Relaxed structures from a DFT study of Mn on Ga's site in GaN (P63mc)

They can include metastable forms and reference structures, such as a clean host or a free molecule. Learned potentials proposed many of the starting structures, and made any amorphous part.

A periodic cell (Ga149MnN150, charge +1, net moment 3 μB), relaxed in HSE06:
300
Lattice="15.9242 0 0 -7.9621 13.7908 0 0 0 15.534" pbc="T T T"
Ga 3.214 1.835 0.001
Ga 9.55 1.842 -0.001
Ga 12.708 1.869 0.013
Ga -1.635 4.61 0.013
Ga 1.611 4.588 0.013
Ga 4.781 4.598 -0.001
Ga 11.126 4.608 0.001
Ga -3.19 7.357 -0.001
Ga -0.004 7.354 0.003
Ga 3.183 7.352 -0.001
Ga 1.593 10.113 0
Ga 4.779 10.115 -0.001
Ga 7.963 10.108 -0.001
Ga -6.352 12.845 0.001
Ga 3.184 12.875 0.003
Ga 6.388 12.858 0.013
N -0.007 1.844 1.848
N 3.192 1.839 1.948
N 3.182 7.354 1.95
N 4.777 10.116 1.95
N -6.367 12.864 1.949
N 6.371 1.839 1.951
N 9.552 1.841 1.951
N 12.729 1.847 1.955
N -1.606 4.602 1.955
N 1.59 4.594 1.952
N 4.774 4.597 1.951
N 7.958 4.599 1.951
N 11.139 4.601 1.953
N -3.189 7.355 1.951
N -0.002 7.353 1.953
N 6.366 7.357 1.951
N 9.55 7.357 1.951
N -4.778 10.111 1.951
N -1.592 10.111 1.951
N 1.592 10.113 1.952
N 7.96 10.115 1.951
N -3.183 12.87 1.95
N 0.001 12.871 1.951
N 3.185 12.874 1.953
N 6.372 12.875 1.952
Ga 1.618 0.904 2.565
Ga 4.787 0.915 2.59
Ga 7.961 0.918 2.589
Ga 11.134 0.918 2.594
Ga 14.301 0.914 2.577
Ga -0.011 3.708 2.577
Ga 3.19 3.677 2.593
Ga 6.369 3.678 2.589
Ga 9.547 3.68 2.591
Ga 12.724 3.686 2.599
Ga -1.598 6.447 2.595
Ga 1.591 6.442 2.591
Ga 4.776 6.436 2.589
Ga 7.958 6.437 2.589
Ga 11.141 6.44 2.591
Ga -3.185 9.194 2.589
Ga 0 9.195 2.59
Ga 3.184 9.194 2.588
Ga 6.368 9.193 2.589
Ga 9.553 9.194 2.589
Ga -4.768 11.945 2.59
Ga -1.589 11.95 2.588
Ga 4.771 11.949 2.591
Ga 7.965 11.947 2.593
Ga 1.591 11.951 2.59
N 1.582 0.925 4.513
N 4.775 0.919 4.54
N 7.961 0.919 4.541
N 11.147 0.92 4.543
N 14.336 0.926 4.52
N -0.004 3.67 4.521
N 3.183 3.677 4.54
N 6.367 3.677 4.541
N 9.552 3.678 4.542
N 12.735 3.679 4.545
N -1.593 6.435 4.543
N 1.59 6.433 4.541
N 4.775 6.435 4.541
N 7.96 6.437 4.541
N 11.145 6.437 4.542
N -3.185 9.194 4.541
N 0 9.193 4.541
N 3.185 9.194 4.54
N 6.368 9.195 4.541
N 9.553 9.196 4.541
N -4.778 11.953 4.54
N -1.592 11.951 4.54
N 1.593 11.952 4.541
N 4.778 11.955 4.54
N 7.961 11.953 4.54
Ga -0.001 1.839 5.177
Ga 3.184 1.839 5.171
Ga 6.369 1.839 5.178
Ga 9.552 1.84 5.18
Ga 12.736 1.841 5.177
Ga -1.597 4.598 5.177
Ga 1.592 4.596 5.174
Ga 4.777 4.598 5.179
Ga 7.959 4.598 5.178
Ga 11.141 4.6 5.181
Ga -3.188 7.356 5.18
Ga -0.001 7.356 5.18
Ga 3.184 7.355 5.179
Ga 6.368 7.356 5.177
Ga 9.551 7.356 5.178
Ga -4.778 10.113 5.178
Ga -1.592 10.113 5.178
Ga 1.592 10.113 5.178
Ga 4.776 10.113 5.179
Ga 7.961 10.112 5.179
Ga -6.37 12.871 5.171
Ga -3.183 12.87 5.178
Ga 0 12.871 5.178
Ga 3.183 12.871 5.18
Ga 6.37 12.872 5.174
N 0 1.839 7.126
N 3.182 1.837 7.124
N 6.369 1.839 7.13
N 9.555 1.839 7.132
N 12.741 1.838 7.129
N -1.591 4.595 7.129
N 1.589 4.594 7.126
N 4.774 4.596 7.131
N 7.96 4.597 7.13
N 11.146 4.597 7.133
N -3.185 7.354 7.132
N -0.001 7.354 7.132
N 3.183 7.354 7.131
N 6.367 7.356 7.13
N 9.553 7.356 7.13
N -4.778 10.113 7.13
N -1.592 10.112 7.13
N 1.592 10.113 7.131
N 4.777 10.115 7.131
N 7.961 10.115 7.131
N -6.37 12.874 7.124
N -3.185 12.871 7.129
N 0 12.871 7.13
N 3.186 12.872 7.132
N 6.37 12.875 7.126
Ga 1.594 0.918 7.764
Ga 4.777 0.918 7.763
Ga 7.962 0.919 7.765
Ga 11.146 0.92 7.766
Ga 14.331 0.919 7.767
Ga -0.001 3.678 7.767
Ga 3.183 3.676 7.764
Ga 6.369 3.677 7.765
Ga 9.552 3.678 7.766
Ga 12.738 3.678 7.765
Ga -1.593 6.436 7.766
Ga 1.592 6.435 7.766
Ga 4.776 6.436 7.766
Ga 7.96 6.436 7.765
Ga 11.145 6.437 7.766
Ga -3.185 9.194 7.765
Ga 0 9.194 7.766
Ga 3.184 9.194 7.766
Ga 6.368 9.194 7.766
Ga 9.554 9.194 7.765
Ga -4.777 11.952 7.763
Ga -1.592 11.951 7.765
Ga 1.592 11.951 7.766
Ga 4.777 11.953 7.766
Ga 7.962 11.953 7.763
N 1.595 0.918 9.719
N 4.777 0.919 9.717
N 7.963 0.919 9.719
N 11.149 0.921 9.722
N 14.333 0.921 9.724
N -0.001 3.675 9.724
N 3.182 3.676 9.721
N 6.368 3.677 9.719
N 9.553 3.678 9.719
N 12.739 3.677 9.723
N -1.593 6.433 9.721
N 1.592 6.431 9.723
N 4.776 6.435 9.72
N 7.96 6.436 9.719
N 11.145 6.436 9.719
N -3.184 9.193 9.719
N 0.001 9.192 9.72
N 3.185 9.193 9.721
N 6.369 9.195 9.72
N 9.554 9.195 9.718
N -4.777 11.951 9.717
N -1.591 11.951 9.718
N 1.594 11.952 9.72
N 4.78 11.954 9.723
N 7.962 11.955 9.721
Ga 0.005 1.836 10.345
Ga 3.189 1.837 10.352
Ga 6.371 1.838 10.352
Ga 9.553 1.84 10.353
Ga 12.738 1.84 10.354
Ga -1.595 4.597 10.354
Ga 1.592 4.595 10.355
Ga 4.777 4.597 10.352
Ga 7.96 4.598 10.353
Ga 11.143 4.599 10.352
Ga -3.187 7.355 10.353
Ga -0.001 7.355 10.354
Ga 3.184 7.355 10.354
Ga 6.369 7.355 10.353
Ga 9.552 7.356 10.353
Ga -4.777 10.111 10.352
Ga -1.592 10.112 10.353
Ga 1.592 10.113 10.354
Ga 4.777 10.113 10.354
Ga 7.962 10.112 10.352
Ga -6.367 12.868 10.352
Ga -3.183 12.87 10.351
Ga 0.001 12.871 10.353
Ga 3.184 12.871 10.354
Ga 6.371 12.872 10.355
N 0.011 1.832 12.311
N 3.189 1.836 12.311
N 6.372 1.838 12.306
N 9.557 1.84 12.308
N 12.745 1.84 12.319
N -1.592 4.591 12.319
N 1.585 4.588 12.323
N 4.774 4.596 12.308
N 7.959 4.598 12.307
N 11.144 4.598 12.307
N -3.185 7.352 12.308
N -0.001 7.352 12.309
N 3.181 7.352 12.311
N 6.367 7.356 12.308
N 9.552 7.356 12.307
N -4.776 10.11 12.306
N -1.591 10.111 12.307
N 1.593 10.113 12.308
N 4.777 10.117 12.31
N 7.961 10.115 12.307
N -6.366 12.868 12.31
N -3.181 12.869 12.306
N 0.003 12.871 12.307
N 3.187 12.873 12.309
N 6.373 12.882 12.323
Ga 1.61 0.908 12.937
Ga 4.787 0.914 12.94
Ga 7.964 0.918 12.94
Ga 11.144 0.918 12.942
Ga 14.339 0.929 12.92
Ga -0.006 3.667 12.921
Ga 3.189 3.674 12.942
Ga 6.37 3.677 12.941
Ga 9.55 3.679 12.941
Ga 12.729 3.683 12.943
Ga -1.594 6.439 12.942
Ga 1.589 6.435 12.942
Ga 4.776 6.435 12.942
Ga 7.96 6.437 12.942
Ga 11.143 6.438 12.941
Ga -3.183 9.192 12.94
Ga 0.001 9.193 12.942
Ga 3.184 9.194 12.941
Ga 6.369 9.194 12.942
Ga 9.555 9.193 12.941
Ga -4.769 11.945 12.94
Ga -1.588 11.949 12.941
Ga 7.967 11.948 12.942
Ga 1.593 11.951 12.942
Ga 4.776 11.954 12.942
N 1.608 0.907 14.913
N 4.79 0.913 14.894
N 7.967 0.917 14.895
N 11.153 0.922 14.897
N 14.364 0.987 14.937
N -0.045 3.619 14.938
N 3.182 3.669 14.897
N 6.366 3.676 14.895
N 9.547 3.678 14.896
N 12.721 3.688 14.897
N -1.593 6.43 14.897
N 1.581 6.414 14.899
N 4.773 6.434 14.896
N 7.958 6.437 14.896
N 11.142 6.44 14.896
N -3.181 9.19 14.895
N 0.003 9.188 14.897
N 3.186 9.193 14.897
N 6.368 9.197 14.896
N 9.554 9.196 14.895
N -4.766 11.942 14.894
N -1.585 11.948 14.895
N 1.599 11.952 14.897
N 4.791 11.973 14.899
N 7.968 11.956 14.897
Mn 0.007 1.836 15.511
Ga 6.378 1.838 15.532
Ga 7.956 4.6 15.532
Ga 6.366 7.356 15.532
Ga 9.549 7.358 15.532
Ga -4.773 10.105 15.532
Ga -1.589 10.11 15.532
Ga -3.175 12.865 15.532
Ga 0.004 12.869 15.532

A periodic cell (Ga149MnN150, charge +1, net moment 3 μB), relaxed in HSE06:
300
Lattice="15.9242 0 0 -7.9621 13.7908 0 0 0 15.534" pbc="T T T"
Ga 6.367 1.84 -0.001
Ga 9.555 1.84 -0.001
Ga 3.191 1.86 0.013
Ga 12.731 1.86 0.015
Ga -1.616 4.593 0.015
Ga 1.614 4.593 0.015
Ga 4.784 4.602 0.001
Ga 7.961 4.597 -0.001
Ga 11.138 4.602 0.001
Ga -3.186 7.353 -0.001
Ga -0.001 7.355 0.003
Ga 3.184 7.353 -0.001
Ga 6.369 7.355 -0.001
Ga 9.553 7.355 -0.001
Ga -4.78 10.114 -0.001
Ga -1.593 10.114 0
Ga 1.59 10.114 0
Ga 4.778 10.114 -0.001
Ga 7.961 10.104 0.001
Ga -6.386 12.855 0.013
Ga -3.186 12.872 0.003
Ga -0.001 12.87 0
Ga 3.184 12.872 0.003
Ga 6.383 12.854 0.015
N 6.366 1.839 1.95
N 9.555 1.839 1.95
N -3.185 7.354 1.95
N 3.182 7.354 1.95
N -4.78 10.116 1.95
N 4.776 10.115 1.95
N -0.005 1.841 1.957
N 3.178 1.839 1.953
N 12.742 1.839 1.954
N -1.591 4.594 1.954
N 1.588 4.593 1.954
N 4.774 4.596 1.952
N 7.961 4.597 1.951
N 11.147 4.596 1.952
N -0.001 7.354 1.953
N 6.368 7.356 1.951
N 9.554 7.356 1.951
N -1.594 10.114 1.951
N 1.591 10.114 1.951
N 7.961 10.116 1.952
N -6.374 12.877 1.953
N -3.188 12.872 1.952
N -0.002 12.872 1.951
N 3.184 12.872 1.953
N 6.37 12.876 1.954
Ga 1.596 0.917 2.606
Ga 4.779 0.918 2.592
Ga 7.96 0.919 2.588
Ga 11.141 0.917 2.593
Ga 14.323 0.916 2.607
Ga -0.002 3.686 2.608
Ga 3.187 3.68 2.598
Ga 6.369 3.678 2.59
Ga 9.552 3.678 2.59
Ga 12.734 3.68 2.598
Ga -1.594 6.441 2.593
Ga 1.591 6.44 2.593
Ga 4.776 6.437 2.59
Ga 7.961 6.436 2.589
Ga 11.145 6.437 2.59
Ga -3.186 9.195 2.588
Ga -0.002 9.196 2.59
Ga 3.183 9.195 2.588
Ga 6.368 9.193 2.59
Ga 9.554 9.193 2.59
Ga 7.961 11.948 2.598
Ga -4.776 11.951 2.592
Ga -1.593 11.952 2.59
Ga 1.589 11.951 2.59
Ga 4.772 11.95 2.592
N 1.592 0.919 4.549
N 4.775 0.92 4.541
N 7.96 0.92 4.54
N 11.146 0.92 4.542
N 3.183 3.678 4.544
N 6.368 3.678 4.541
N 9.553 3.678 4.541
N 12.738 3.678 4.544
N -1.594 6.436 4.542
N 1.591 6.436 4.542
N 4.775 6.436 4.541
N 7.961 6.436 4.54
N 11.146 6.436 4.541
N -3.187 9.194 4.54
N -0.002 9.194 4.541
N 3.184 9.194 4.54
N 6.368 9.194 4.541
N 9.553 9.194 4.541
N -4.78 11.953 4.541
N -1.594 11.952 4.541
N 1.591 11.952 4.541
N 4.776 11.952 4.542
N 7.961 11.953 4.544
N 14.329 0.919 4.55
N -0.002 3.68 4.55
Ga -0.002 1.839 5.183
Ga 3.187 1.84 5.183
Ga 6.369 1.839 5.178
Ga 9.551 1.839 5.178
Ga 12.734 1.84 5.184
Ga -1.597 4.6 5.184
Ga 1.594 4.6 5.183
Ga 4.778 4.599 5.179
Ga 7.961 4.598 5.178
Ga 11.143 4.599 5.18
Ga -3.187 7.357 5.178
Ga -0.001 7.357 5.179
Ga 3.184 7.356 5.178
Ga 6.369 7.355 5.178
Ga 9.553 7.355 5.178
Ga -4.778 10.112 5.178
Ga -1.594 10.114 5.178
Ga 1.591 10.113 5.178
Ga 4.775 10.112 5.178
Ga 7.961 10.111 5.179
Ga -6.37 12.868 5.183
Ga -3.185 12.871 5.179
Ga -0.002 12.872 5.178
Ga 3.182 12.871 5.179
Ga 6.367 12.868 5.183
N -0.001 1.839 7.134
N 3.185 1.84 7.133
N 6.369 1.839 7.13
N 9.553 1.839 7.131
N 12.736 1.84 7.133
N -1.595 4.598 7.133
N 1.593 4.598 7.133
N 4.777 4.598 7.131
N 7.961 4.597 7.13
N 11.145 4.598 7.132
N -3.186 7.356 7.131
N -0.001 7.355 7.131
N 3.184 7.356 7.131
N 6.368 7.355 7.13
N 9.553 7.355 7.13
N -4.778 10.113 7.13
N -1.594 10.113 7.13
N 1.591 10.113 7.131
N 4.776 10.113 7.131
N 7.961 10.113 7.131
N -6.371 12.87 7.133
N -3.186 12.872 7.131
N -0.001 12.872 7.13
N 3.183 12.872 7.131
N 6.368 12.87 7.133
Ga 1.594 0.918 7.762
Ga 4.778 0.919 7.766
Ga 7.961 0.919 7.766
Ga 11.143 0.919 7.767
Ga 14.327 0.918 7.762
Ga -0.001 3.681 7.762
Ga 3.186 3.679 7.766
Ga 6.369 3.678 7.766
Ga 9.552 3.678 7.766
Ga 12.736 3.679 7.767
Ga -1.594 6.439 7.767
Ga 1.592 6.439 7.766
Ga 4.776 6.437 7.766
Ga 7.961 6.436 7.765
Ga 11.145 6.437 7.766
Ga -3.186 9.194 7.766
Ga -0.001 9.195 7.766
Ga 3.183 9.194 7.766
Ga 6.368 9.193 7.766
Ga 9.554 9.193 7.766
Ga 7.961 11.95 7.766
Ga -4.777 11.95 7.766
Ga -1.593 11.952 7.765
Ga 1.59 11.952 7.766
Ga 4.774 11.95 7.766
N 1.595 0.918 9.716
N 4.777 0.919 9.72
N 7.961 0.919 9.721
N 11.145 0.919 9.721
N 14.327 0.918 9.717
N -0.001 3.682 9.717
N 3.184 3.678 9.721
N 6.369 3.677 9.72
N 9.553 3.677 9.72
N 12.737 3.678 9.722
N -1.594 6.437 9.721
N 1.591 6.437 9.721
N 4.776 6.436 9.72
N 7.961 6.436 9.719
N 11.146 6.436 9.72
N -3.186 9.194 9.721
N -0.001 9.194 9.72
N 3.183 9.194 9.721
N 6.368 9.194 9.72
N 9.554 9.194 9.72
N -4.778 11.951 9.72
N -1.594 11.952 9.72
N 1.591 11.952 9.72
N 4.775 11.951 9.721
N 7.961 11.951 9.721
Ga -0.001 1.839 10.324
Ga 3.187 1.84 10.347
Ga 12.735 1.839 10.348
Ga -1.596 4.599 10.348
Ga 1.593 4.599 10.347
Ga -6.37 12.868 10.347
Ga 6.367 12.868 10.347
Ga 6.37 1.839 10.354
Ga 9.552 1.839 10.354
Ga 4.779 4.599 10.353
Ga 7.961 4.598 10.353
Ga 11.143 4.598 10.353
Ga -3.187 7.356 10.354
Ga -0.001 7.357 10.353
Ga 3.184 7.356 10.354
Ga 6.369 7.355 10.353
Ga 9.553 7.355 10.353
Ga -4.778 10.112 10.354
Ga -1.593 10.114 10.354
Ga 1.591 10.114 10.354
Ga 4.776 10.112 10.354
Ga 7.961 10.11 10.353
Ga -3.184 12.871 10.353
Ga -0.001 12.871 10.354
Ga 3.182 12.871 10.353
N -0.001 1.839 12.279
N 3.181 1.84 12.308
N 6.367 1.838 12.31
N 9.555 1.838 12.311
N 12.742 1.839 12.31
N -1.592 4.594 12.31
N 1.59 4.594 12.309
N 4.776 4.597 12.308
N 7.961 4.597 12.308
N 11.146 4.597 12.309
N -3.184 7.354 12.311
N -0.001 7.354 12.309
N 3.182 7.354 12.311
N 6.368 7.355 12.308
N 9.554 7.355 12.308
N -4.779 10.115 12.31
N -1.593 10.113 12.309
N 1.591 10.113 12.309
N 4.776 10.115 12.311
N 7.961 10.113 12.308
N -6.373 12.873 12.308
N -3.187 12.872 12.309
N -0.001 12.871 12.309
N 3.185 12.872 12.309
N 6.37 12.874 12.309
Ga 1.585 0.923 12.898
Ga 4.776 0.918 12.938
Ga 7.961 0.918 12.941
Ga 11.146 0.918 12.939
Ga 14.339 0.923 12.9
Ga -0.001 3.668 12.9
Ga 3.188 3.68 12.937
Ga 6.37 3.678 12.942
Ga 9.552 3.678 12.942
Ga 12.735 3.68 12.937
Ga -1.592 6.436 12.939
Ga 1.59 6.436 12.939
Ga 4.777 6.437 12.942
Ga 7.961 6.436 12.943
Ga 11.145 6.437 12.942
Ga -3.185 9.194 12.941
Ga -0.001 9.195 12.942
Ga 3.183 9.195 12.941
Ga 6.368 9.193 12.942
Ga 9.554 9.193 12.942
Ga 7.961 11.948 12.937
Ga -4.777 11.953 12.938
Ga -1.593 11.952 12.942
Ga 1.59 11.952 12.942
Ga 4.775 11.953 12.939
N 4.754 0.921 14.897
N 7.961 0.919 14.897
N 11.168 0.921 14.897
N 1.517 0.962 14.881
N 14.406 0.962 14.886
N 0 3.591 14.887
N 3.184 3.678 14.894
N 6.367 3.676 14.896
N 9.555 3.676 14.896
N 12.739 3.677 14.895
N -1.584 6.416 14.897
N 1.582 6.416 14.897
N 4.774 6.436 14.896
N 7.961 6.436 14.897
N 11.148 6.435 14.896
N -3.186 9.194 14.897
N -0.001 9.19 14.897
N 3.183 9.194 14.897
N 6.368 9.196 14.896
N 9.554 9.196 14.896
N -4.791 11.97 14.897
N -1.597 11.954 14.897
N 1.595 11.954 14.897
N 4.788 11.97 14.897
N 7.961 11.952 14.894
Mn -0.001 1.838 15.531

A periodic cell (Ga149MnN150, net moment 4 μB), relaxed in HSE06:
300
Lattice="15.9242 0 0 -7.9621 13.7908 0 0 0 15.534" pbc="T T T"
Mn 0.016 1.845 0
Ga 3.196 1.835 0.007
Ga 6.372 1.839 0
Ga -1.612 4.617 0.001
Ga 1.59 4.609 0.003
Ga 4.774 4.596 0
Ga 7.958 4.597 -0.001
Ga -3.192 7.361 0
Ga -0.003 7.358 -0.002
Ga 3.185 7.359 0
Ga 6.367 7.353 -0.001
Ga 9.551 7.354 -0.001
Ga -4.776 10.106 0
Ga -1.593 10.113 -0.001
Ga -6.364 12.844 0.005
Ga -3.184 12.869 0
N 12.743 1.842 1.943
N 0.036 1.853 1.919
N 3.187 12.873 1.949
N 6.374 12.871 1.944
N 3.2 1.841 1.958
N 6.375 1.84 1.954
N 9.557 1.84 1.952
N -1.596 4.604 1.955
N 1.602 4.608 1.956
N 4.78 4.598 1.954
N 7.962 4.597 1.952
N 11.146 4.598 1.951
N -3.187 7.357 1.954
N 0 7.357 1.953
N 3.188 7.359 1.954
N 6.37 7.355 1.952
N 9.553 7.354 1.953
N -4.777 10.11 1.954
N -1.592 10.113 1.953
N 1.594 10.115 1.952
N 4.779 10.114 1.952
N 7.962 10.111 1.952
N -6.364 12.863 1.958
N -3.183 12.87 1.954
N 0.002 12.872 1.952
Ga 1.619 0.91 2.582
Ga 4.788 0.918 2.592
Ga 7.966 0.92 2.589
Ga 11.15 0.921 2.583
Ga 14.333 0.918 2.56
Ga 0.007 3.701 2.577
Ga 3.189 3.68 2.591
Ga 6.371 3.678 2.589
Ga 9.554 3.678 2.587
Ga 12.739 3.679 2.585
Ga -1.594 6.442 2.59
Ga 1.595 6.444 2.59
Ga 4.778 6.437 2.589
Ga 7.962 6.436 2.588
Ga 11.146 6.436 2.588
Ga -3.184 9.194 2.59
Ga 0.001 9.196 2.588
Ga 3.186 9.197 2.589
Ga 6.37 9.193 2.588
Ga 9.554 9.193 2.589
Ga -4.771 11.946 2.592
Ga 7.963 11.949 2.586
Ga -1.59 11.952 2.588
Ga 1.595 11.953 2.586
Ga 4.779 11.954 2.583
N 1.595 0.92 4.535
N 4.78 0.919 4.545
N 7.964 0.92 4.542
N 11.151 0.921 4.537
N 14.342 0.925 4.518
N 0.002 3.677 4.531
N 3.186 3.678 4.544
N 6.37 3.678 4.543
N 9.555 3.678 4.541
N 12.74 3.679 4.538
N -1.592 6.438 4.543
N 1.593 6.438 4.543
N 4.777 6.436 4.543
N 7.962 6.436 4.542
N 11.147 6.436 4.541
N -3.184 9.194 4.543
N 0.001 9.195 4.542
N 3.186 9.196 4.542
N 6.37 9.194 4.541
N 9.555 9.194 4.542
N -4.775 11.951 4.544
N -1.591 11.952 4.542
N 1.594 11.953 4.54
N 4.78 11.955 4.537
N 7.964 11.952 4.54
Ga 0.005 1.841 5.172
Ga 3.188 1.84 5.178
Ga 6.372 1.839 5.179
Ga 9.557 1.839 5.175
Ga 12.745 1.84 5.168
Ga -1.592 4.598 5.173
Ga 1.594 4.599 5.176
Ga 4.778 4.598 5.179
Ga 7.962 4.597 5.177
Ga 11.147 4.597 5.176
Ga -3.185 7.355 5.178
Ga 0.001 7.357 5.179
Ga 3.186 7.357 5.179
Ga 6.37 7.355 5.177
Ga 9.554 7.355 5.177
Ga -4.777 10.112 5.179
Ga -1.591 10.114 5.178
Ga 1.593 10.115 5.177
Ga 4.779 10.115 5.175
Ga 7.962 10.113 5.176
Ga -6.368 12.871 5.175
Ga -3.183 12.871 5.18
Ga 0.002 12.872 5.177
Ga 3.187 12.873 5.173
Ga 6.373 12.875 5.169
N 0.001 1.839 7.125
N 3.184 1.838 7.131
N 6.369 1.839 7.132
N 9.555 1.839 7.128
N 12.743 1.838 7.123
N -1.591 4.596 7.127
N 1.591 4.596 7.13
N 4.776 4.596 7.133
N 7.961 4.597 7.13
N 11.147 4.597 7.129
N -3.185 7.355 7.131
N 0 7.355 7.132
N 3.184 7.355 7.132
N 6.369 7.355 7.131
N 9.554 7.355 7.13
N -4.778 10.113 7.132
N -1.593 10.113 7.131
N 1.592 10.114 7.13
N 4.777 10.114 7.128
N 7.962 10.114 7.129
N -6.37 12.873 7.129
N -3.185 12.872 7.133
N 0 12.871 7.13
N 3.185 12.872 7.126
N 6.37 12.875 7.124
Ga 1.591 0.92 7.768
Ga 4.776 0.92 7.769
Ga 7.962 0.919 7.766
Ga 11.148 0.92 7.761
Ga 14.334 0.921 7.766
Ga -0.001 3.677 7.768
Ga 3.183 3.677 7.769
Ga 6.369 3.678 7.767
Ga 9.554 3.677 7.765
Ga 12.74 3.677 7.762
Ga -1.593 6.435 7.765
Ga 1.592 6.435 7.767
Ga 4.776 6.436 7.767
Ga 7.961 6.436 7.766
Ga 11.146 6.436 7.765
Ga -3.185 9.194 7.766
Ga 0 9.194 7.767
Ga 3.185 9.195 7.765
Ga 6.369 9.194 7.765
Ga 9.554 9.194 7.766
Ga -4.778 11.952 7.767
Ga -1.592 11.952 7.767
Ga 1.593 11.953 7.765
Ga 4.778 11.953 7.761
Ga 7.962 11.953 7.763
N 1.589 0.92 9.723
N 4.773 0.92 9.722
N 7.96 0.919 9.718
N 11.145 0.919 9.714
N 14.332 0.92 9.72
N -0.003 3.675 9.722
N 3.181 3.675 9.724
N 6.367 3.677 9.72
N 9.552 3.677 9.717
N 12.738 3.678 9.715
N -1.594 6.435 9.719
N 1.59 6.433 9.721
N 4.775 6.434 9.72
N 7.96 6.435 9.719
N 11.145 6.436 9.718
N -3.186 9.194 9.719
N -0.001 9.194 9.72
N 3.183 9.193 9.718
N 6.368 9.193 9.718
N 9.553 9.193 9.719
N -4.78 11.952 9.72
N -1.594 11.952 9.72
N 1.591 11.952 9.718
N 4.776 11.952 9.714
N 7.962 11.952 9.717
Ga -0.002 1.839 10.366
Ga 3.181 1.837 10.362
Ga 6.368 1.838 10.356
Ga 9.553 1.839 10.353
Ga 12.736 1.84 10.351
Ga -1.595 4.597 10.355
Ga 1.588 4.596 10.361
Ga 4.774 4.596 10.357
Ga 7.96 4.596 10.355
Ga 11.145 4.597 10.353
Ga -3.187 7.355 10.354
Ga -0.002 7.355 10.356
Ga 3.183 7.354 10.355
Ga 6.367 7.354 10.355
Ga 9.552 7.355 10.354
Ga -4.779 10.113 10.355
Ga -1.594 10.113 10.355
Ga 1.591 10.113 10.355
Ga 4.776 10.113 10.353
Ga 7.96 10.112 10.354
Ga -6.372 12.871 10.357
Ga -3.187 12.871 10.357
Ga -0.001 12.871 10.355
Ga 3.184 12.872 10.352
Ga 6.368 12.869 10.351
N -0.005 1.838 12.326
N 3.178 1.835 12.319
N 6.366 1.838 12.308
N 9.55 1.839 12.305
N 12.73 1.842 12.3
N -1.599 4.599 12.309
N 1.586 4.595 12.316
N 4.772 4.594 12.31
N 7.958 4.596 12.308
N 11.142 4.598 12.306
N -3.189 7.356 12.306
N -0.003 7.355 12.309
N 3.182 7.354 12.308
N 6.366 7.353 12.308
N 9.551 7.354 12.307
N -4.78 10.112 12.307
N -1.594 10.113 12.308
N 1.591 10.113 12.307
N 4.775 10.111 12.305
N 7.96 10.11 12.306
N -6.372 12.869 12.312
N -3.187 12.87 12.31
N -0.002 12.871 12.308
N 3.183 12.871 12.305
N 6.367 12.864 12.301
Ga 4.776 0.917 12.948
Ga 7.959 0.919 12.943
Ga 11.142 0.919 12.942
Ga 14.313 0.911 12.941
Ga 6.366 3.676 12.945
Ga 9.55 3.677 12.942
Ga 12.733 3.679 12.942
Ga -1.597 6.439 12.945
Ga 1.589 6.437 12.947
Ga 4.774 6.434 12.944
Ga 7.959 6.435 12.943
Ga 11.144 6.436 12.943
Ga -3.187 9.194 12.943
Ga -0.002 9.194 12.944
Ga 3.183 9.193 12.943
Ga 6.367 9.192 12.943
Ga 9.552 9.192 12.944
Ga -4.778 11.948 12.946
Ga 4.774 11.949 12.942
Ga 7.959 11.948 12.944
Ga -1.594 11.951 12.945
Ga 1.591 11.952 12.943
Ga 1.588 0.911 12.96
Ga -0.011 3.684 12.958
Ga 3.179 3.676 12.95
N 1.627 0.88 14.929
N 4.786 0.917 14.9
N 7.96 0.919 14.896
N 11.131 0.92 14.894
N 14.282 0.892 14.876
N -0.019 3.734 14.918
N 3.179 3.675 14.903
N 6.366 3.677 14.898
N 9.549 3.678 14.896
N 12.73 3.682 14.895
N 1.595 6.447 14.899
N 4.775 6.434 14.898
N 7.959 6.435 14.897
N 11.143 6.437 14.897
N -1.603 6.453 14.897
N -3.185 9.195 14.896
N -0.001 9.196 14.897
N 3.183 9.193 14.896
N 6.367 9.19 14.896
N 9.553 9.191 14.897
N -4.769 11.937 14.898
N 4.769 11.939 14.894
N 7.961 11.944 14.896
N -1.592 11.951 14.898
N 1.591 11.952 14.896
Ga 9.549 1.839 15.532
Ga 12.732 1.837 15.518
Ga 11.14 4.598 15.531
Ga 1.592 10.114 15.532
Ga 4.774 10.109 15.532
Ga 7.959 10.108 15.532
Ga 0 12.871 15.532
Ga 3.184 12.872 15.528
Ga 6.363 12.868 15.519
